Relaxed crystal structures

CdTa(BF4)F6 (P21/c), relaxed in r2SCAN:
{"group": "P2_1/c", "cell": {"a": 8.254, "b": 9.417, "c": 8.826, "beta": 94.4}, "sites": [["Cd", "4e", 0.1763, 0.0243, 0.2809], ["Ta", "4e", 0.3332, 0.0683, 0.7445], ["B", "4e", 0.0695, 0.7305, 0.5072], ["F", "4e", 0.0039, 0.1821, 0.3891], ["F", "4e", 0.0507, 0.1554, 0.0792], ["F", "4e", 0.1006, 0.0621, 0.7503], ["F", "4e", 0.1601, 0.6849, 0.9145], ["F", "4e", 0.1746, 0.6339, 0.5852], ["F", "4e", 0.2944, 0.0763, 0.5241], ["F", "4e", 0.3236, 0.2249, 0.2438], ["F", "4e", 0.3364, 0.6289, 0.2401], ["F", "4e", 0.362, 0.0793, 0.9555], ["F", "4e", 0.4383, 0.5698, 0.7802]]}

Cd2B2O5 (P-1), relaxed in r2SCAN:
{"group": "P-1", "cell": {"a": 3.45, "b": 6.372, "c": 9.965, "alpha": 105.71, "beta": 90.78, "gamma": 91.82}, "sites": [["Cd", "2i", 0.7505, 0.2235, 0.3744], ["Cd", "2i", 0.2257, 0.3474, 0.0924], ["B", "2i", 0.6715, 0.6726, 0.3441], ["B", "2i", 0.3226, 0.8745, 0.1813], ["O", "2i", 0.2713, 0.7049, 0.0645], ["O", "2i", 0.2006, 0.0802, 0.198], ["O", "2i", 0.7261, 0.476, 0.2505], ["O", "2i", 0.5232, 0.8473, 0.3001], ["O", "2i", 0.7432, 0.708, 0.4824]]}

Cd3Zn3(BO3)4 (R3), relaxed in r2SCAN:
{"group": "R3", "cell": {"a": 8.394, "c": 12.395}, "sites": [["Cd", "9b", 0.3099, 0.3235, 0.125], ["Zn", "9b", 0.6897, 0.6916, 0.6302], ["B", "3a", 0, 0, 0.9982], ["B", "3a", 0, 0, 0.2638], ["B", "3a", 0, 0, 0.5131], ["B", "3a", 0, 0, 0.7467], ["O", "9b", 0.0911, 0.1893, 0.999], ["O", "9b", 0.1109, 0.1889, 0.2635], ["O", "9b", 0.8153, 0.8716, 0.5107], ["O", "9b", 0.8146, 0.8744, 0.7468]]}

CdB2O4 (P63), relaxed in r2SCAN:
{"group": "P6_3", "cell": {"a": 8.87, "c": 7.182}, "sites": [["Cd", "2a", 0, 0, 0.208], ["Cd", "6c", 0.5232, 0.48, 0.2316], ["B", "6c", 0.1742, 0.3271, 0.0408], ["B", "6c", 0.1764, 0.3287, 0.4268], ["B", "2b", "1/3", "2/3", 0.0193], ["B", "2b", "1/3", "2/3", 0.4065], ["O", "2b", "1/3", "2/3", 0.2118], ["O", "6c", 0.2376, 0.3293, 0.2343], ["O", "6c", 0.2859, 0.4926, 0.9421], ["O", "6c", 0.9941, 0.2923, 0.0517], ["O", "6c", 0.1821, 0.1857, 0.9435], ["O", "6c", 0.4965, 0.3067, 0.9776]]}
